Computed properties of Mg2Pd2Ag9Au3 (Amm2)

This crystal was built from MgPdAu6 (I4/mmm; itself a constructed crystal) by replacing 75% of the Au by Ag in an ordered pattern.

How was it computed?
We optimised the atoms and lattice with plane-wave r2SCAN in VASP, keeping the symmetry. For comparison we relaxed it with PBEsol (VASP) and the machine-learned potential PET-OMat-S.

Computing times, on virtual CPUs of a shared Intel Xeon server
Method | k-points | One run
r2SCAN (VASP) | 6×6×6 | 3 min on 8 CPUs
PBEsol (VASP) | 6×6×6 | 3.7 min on 4 CPUs
PET-OMat-S | n/a | under 1 s on 1 CPU
One run is the wall time to compute the 16-atom cell from scratch, at fixed geometry with those k-points, plus any analysis of its bands, orbitals and charges, which differs between methods.

The density of states is a broadened average over interpolated bands, and can be 20% or more from the value at the Fermi level itself.

Where are the atoms?
The crystal is orthorhombic (Amm2). Its primitive cell in POSCAR format:
Mg2Pd2Ag9Au3
1.0
-4.0334 4.0334 0
-4.0301 -4.0301 0
-2.0151 -2.0151 8.362
Mg Pd Au Ag
2 2 3 9
Direct
0 0.0003 0.9994
0.5 0.4994 0.0012
0 0.4996 0.0009
0.5 0.0005 0.999
0 0.7487 0.5027
0.5 0.2486 0.5027
0.5 0.7515 0.497
0 0.2516 0.4968
0.7501 0.127 0.2458
0.2499 0.6272 0.2458
0.7503 0.3729 0.7543
0.2497 0.8728 0.7543
0.7501 0.6272 0.2458
0.2499 0.127 0.2458
0.7503 0.8728 0.7543
0.2497 0.3729 0.7543

What is known of its stability?
At 0 K, PET-OMat-S finds no imaginary vibration in a supercell of 64 atoms. Its r2SCAN energy of mixing from MgPdAu6 and MgPdAg6 in the I4/mmm structure is −6 meV/atom.

What does the calculation predict?
Property | Method and value
Formation energy (eV/atom) | r2SCAN gives −0.182, PBEsol gives −0.183, PET-OMat-S gives −0.198
Volume per atom (Å³) | r2SCAN gives 16.99, PBEsol gives 16.45, PET-OMat-S gives 17.43
Bulk modulus (GPa) | PET-OMat-S gives 99
Density of states within 0.4 eV of E_F (states/eV per atom) | r2SCAN gives 0.31, PBEsol gives 0.33

It has no band gap in r2SCAN.